Relaxed structures: InAs0.25P0.75/Ge on In0.315Ga0.685As(110)

Each layer is strained to the substrate's lattice, and an alloy is one quasirandom cell.

Bulk InAs0.25P0.75, strained in its (110) plane (4 As, 16 In and 12 P atoms), relaxed in r2SCAN+rVV10:
32
Lattice="8.1855 0 0 0 11.576 0 0 0 8.554" pbc="T T T"
In 8.143 0.023 1.023
In 4.135 0.061 1.068
As 2.051 4.323 1.062
P 6.132 4.326 1.062
In 4.136 5.846 1.065
In 8.14 5.836 1.07
As 2.056 10.097 1.063
P 6.129 10.092 1.063
P 4.117 1.433 3.214
As 8.167 1.429 3.213
In 6.103 2.977 3.209
P 4.118 7.201 3.216
P 8.159 7.199 3.216
In 2.045 8.632 3.208
In 6.139 8.717 3.212
In 2.088 2.92 3.254
In 4.143 0.05 5.347
In 8.176 5.801 5.346
In 8.136 0.012 5.391
P 2.053 4.337 5.355
P 6.133 4.329 5.354
In 4.102 5.812 5.351
As 2.056 10.096 5.353
P 6.129 10.087 5.353
In 2.05 2.885 7.44
P 4.114 1.436 7.478
P 8.163 1.444 7.477
In 6.135 2.943 7.483
P 4.118 7.197 7.477
P 8.159 7.198 7.477
In 2.051 8.621 7.485
In 6.132 8.706 7.48

Bulk Ge, strained in its (110) plane (Ge), relaxed in r2SCAN+rVV10:
{"group": "Imma", "cell": {"a": 3.961, "b": 4.093, "c": 5.788}, "sites": [["Ge", "4e", 0, 0.25, 0.1232]]}

A superlattice of the two layers (8 As, 64 Ge, 32 In and 24 P atoms), relaxed in r2SCAN:
128
Lattice="8.1855 0 0 0 11.576 0 0 0 32.9511" pbc="T T T"
P 6.131 4.202 1.018
In 4.138 5.78 1.043
As 2.055 9.972 1.035
P 6.128 9.958 1.037
In 8.137 11.514 1.008
As 2.052 4.21 1.051
In 8.137 5.765 1.055
In 4.139 11.556 1.068
In 2.087 2.751 3.243
In 6.105 2.817 3.184
In 2.045 8.455 3.181
In 6.139 8.546 3.198
P 4.121 1.27 3.26
As 8.164 1.261 3.25
P 4.12 7.027 3.256
P 8.157 7.026 3.26
P 2.052 4.172 5.349
P 6.134 4.163 5.342
As 2.056 9.933 5.328
P 6.129 9.923 5.343
In 4.103 5.646 5.389
In 8.175 5.637 5.386
In 8.135 11.426 5.428
In 4.144 11.464 5.385
In 2.05 2.723 7.438
P 4.113 1.273 7.509
P 8.164 1.281 7.51
In 6.135 2.779 7.476
P 4.117 7.035 7.506
P 8.161 7.039 7.506
In 2.052 8.464 7.472
In 6.132 8.544 7.475
As 2.051 4.158 9.615
P 6.133 4.165 9.607
In 4.135 5.683 9.648
In 8.142 5.674 9.65
As 2.057 9.933 9.612
P 6.129 9.932 9.608
In 8.144 11.439 9.612
In 4.135 11.475 9.65
In 6.105 2.818 11.75
P 4.121 1.27 11.799
As 8.165 1.263 11.813
In 2.088 2.753 11.802
P 4.12 7.039 11.801
P 8.158 7.037 11.797
In 2.045 8.466 11.753
In 6.14 8.558 11.75
P 2.055 4.17 13.896
P 6.132 4.164 13.893
In 8.181 5.636 13.931
In 4.099 5.653 13.944
As 2.059 9.917 13.903
P 6.127 9.915 13.891
In 4.138 11.457 13.934
In 8.141 11.414 13.996
P 4.099 1.307 16.071
P 8.18 1.309 16.09
In 2.049 2.831 16.056
In 6.138 2.841 16.064
P 4.1 7.067 16.092
P 8.178 7.066 16.075
In 2.049 8.57 16.126
In 6.136 8.605 16.066
Ge -0.001 0.096 18.105
Ge 4.094 0.092 18.091
Ge 2.045 4.474 18.094
Ge 6.141 4.474 18.105
Ge 4.096 5.866 18.111
Ge 8.183 5.871 18.102
Ge 2.045 10.271 18.106
Ge 6.141 10.269 18.088
Ge 0.002 1.63 20.045
Ge 4.092 1.629 20.036
Ge 0.002 7.423 20.035
Ge 4.091 7.422 20.038
Ge 6.14 3.044 20.09
Ge 2.046 3.05 20.085
Ge 2.047 8.845 20.095
Ge 6.139 8.841 20.08
Ge 0 0.144 22.024
Ge 4.093 0.145 22.02
Ge 0 5.935 22.018
Ge 4.093 5.935 22.02
Ge 2.047 4.509 22.063
Ge 6.139 4.508 22.065
Ge 2.047 10.296 22.073
Ge 6.139 10.295 22.063
Ge 4.094 1.614 24.008
Ge 8.184 1.614 24.008
Ge 2.046 3.04 24.041
Ge 6.139 3.042 24.045
Ge 4.094 7.4 24.009
Ge 8.184 7.4 24.008
Ge 2.047 8.825 24.045
Ge 6.139 8.828 24.044
Ge 0 0.146 25.99
Ge 4.092 0.147 25.994
Ge 2.046 4.509 26.021
Ge 6.138 4.508 26.03
Ge -0.001 5.935 25.994
Ge 4.093 5.935 25.993
Ge 2.046 10.296 26.021
Ge 6.139 10.294 26.029
Ge 0.001 1.616 27.965
Ge 4.09 1.616 27.974
Ge 2.045 3.044 28.008
Ge 6.139 3.037 28.015
Ge 0.002 7.402 27.975
Ge 4.09 7.402 27.973
Ge 2.046 8.832 28.006
Ge 6.138 8.825 28.019
Ge 8.181 0.161 29.944
Ge 4.096 5.938 29.949
Ge 4.095 0.157 29.955
Ge 2.045 4.523 29.994
Ge 6.139 4.526 29.993
Ge 8.181 5.943 29.956
Ge 2.044 10.317 29.984
Ge 6.14 10.321 29.995
Ge 4.105 1.584 31.948
Ge 8.172 1.587 31.934
Ge 2.047 2.957 31.909
Ge 6.136 3.001 31.939
Ge 4.104 7.377 31.929
Ge 8.172 7.377 31.944
Ge 2.049 8.744 31.885
Ge 6.135 8.789 31.937
